Relaxed surfaces of Cu3Cl2Se (Imm2)

Miller indices refer to the conventional cell with roughly a = 3.7 Å, b = 11.6 Å, c = 5.7 Å. A slab's termination, or an adsorbate's site, needn't be the most stable one. Unless it was free, the lattice is the bulk crystal's, which may come from another functional.

A (010) slab (4 Cl, 6 Cu and 2 Se atoms), relaxed in r2SCAN:
12
Lattice="3.6513 0 0 0 5.6234 0 0 0 23.8997" pbc="T T F"
Cl 0 1.402 6.994
Cu 1.826 2.427 7.808
Cu 0 0.114 8.933
Se 1.826 4.293 9.068
Cu 1.826 2.807 10.817
Cl 0 1.362 11.065
Cl 1.826 4.174 12.835
Cu 0 5.619 13.082
Se 0 1.481 14.832
Cu 1.826 2.926 14.966
Cu 0 5.239 16.091
Cl 1.826 4.214 16.906

A (010) slab with O2H added as an adsorbate (8 Cl, 12 Cu, 1 H, 2 O and 4 Se atoms), relaxed in r2SCAN with the first 12 atoms held:
27
Lattice="3.6513 5.6234 0 -3.6513 5.6234 0 0 0 23.8997" pbc="T T F"
Cl 0 1.402 5.744
Cl 0 7.026 5.744
Cu -1.826 8.051 6.558
Cu 1.826 8.051 6.558
Cu 0 0.114 7.683
Cu 0 5.738 7.683
Se -1.826 4.293 7.818
Se 1.826 4.293 7.818
Cu -1.826 8.43 9.567
Cu 1.826 8.43 9.567
Cl 0 1.362 9.815
Cl 0 6.985 9.815
Cl -1.816 4.1 11.629
Cl 1.818 4.222 11.575
Cu -3.593 5.602 11.733
Cu -0.058 5.611 11.797
Se 0.048 1.39 13.545
Se -0.042 7.102 13.536
Cu 1.775 2.928 13.607
Cu -1.771 2.778 13.763
Cu -0.292 5.524 15.176
Cl 1.834 4.436 15.426
Cu -3.567 5.701 15.48
Cl -1.86 3.979 15.7
H -1.102 7.8 16.386
O -2.717 6.905 16.618
O -1.31 6.875 16.617

A (010) slab with O2H added as an adsorbate (8 Cl, 12 Cu, 1 H, 2 O and 4 Se atoms), relaxed in r2SCAN with the first 12 atoms held:
27
Lattice="3.6513 5.6234 0 -3.6513 5.6234 0 0 0 23.8997" pbc="T T F"
Cl 0 1.402 5.744
Cl 0 7.026 5.744
Cu -1.826 8.051 6.558
Cu 1.826 8.051 6.558
Cu 0 0.114 7.683
Cu 0 5.738 7.683
Se -1.826 4.293 7.818
Se 1.826 4.293 7.818
Cu -1.826 8.43 9.567
Cu 1.826 8.43 9.567
Cl 0 1.362 9.815
Cl 0 6.985 9.815
Cl -1.836 4.189 11.514
Cl 1.849 4.111 11.628
Cu 0.004 5.526 11.724
Cu 0.023 11.185 11.863
Se 0.012 6.975 13.501
Se -0.035 1.451 13.581
Cu -1.777 8.406 13.693
Cu 1.718 8.116 14.55
Cu -0.01 11.043 15.17
Cu 0.326 5.678 15.456
Cl 1.934 3.952 15.667
Cl -1.614 4.481 15.693
O 1.321 7.058 16.373
O 2.611 6.625 16.868
H -0.594 1.858 16.975

A (010) slab (8 Cl, 12 Cu and 4 Se atoms), relaxed in r2SCAN with the first 12 atoms held:
24
Lattice="3.6513 5.6234 0 -3.6513 5.6234 0 0 0 23.8997" pbc="T T F"
Cl 0 1.402 5.744
Cl 0 7.026 5.744
Cu -1.826 8.051 6.558
Cu 1.826 8.051 6.558
Cu 0 0.114 7.683
Cu 0 5.738 7.683
Se -1.826 4.293 7.818
Se 1.826 4.293 7.818
Cu -1.826 8.43 9.567
Cu 1.826 8.43 9.567
Cl 0 1.362 9.815
Cl 0 6.985 9.815
Cl -1.825 4.173 11.585
Cl 1.826 4.167 11.59
Cu 0.004 5.615 11.83
Cu -0.003 11.238 11.824
Se 0.002 1.478 13.573
Se 0.001 7.106 13.576
Cu -1.822 2.925 13.699
Cu 1.825 2.925 13.715
Cu -0.004 5.239 14.832
Cu 0 10.862 14.836
Cl -1.827 4.21 15.647
Cl 1.824 4.218 15.651
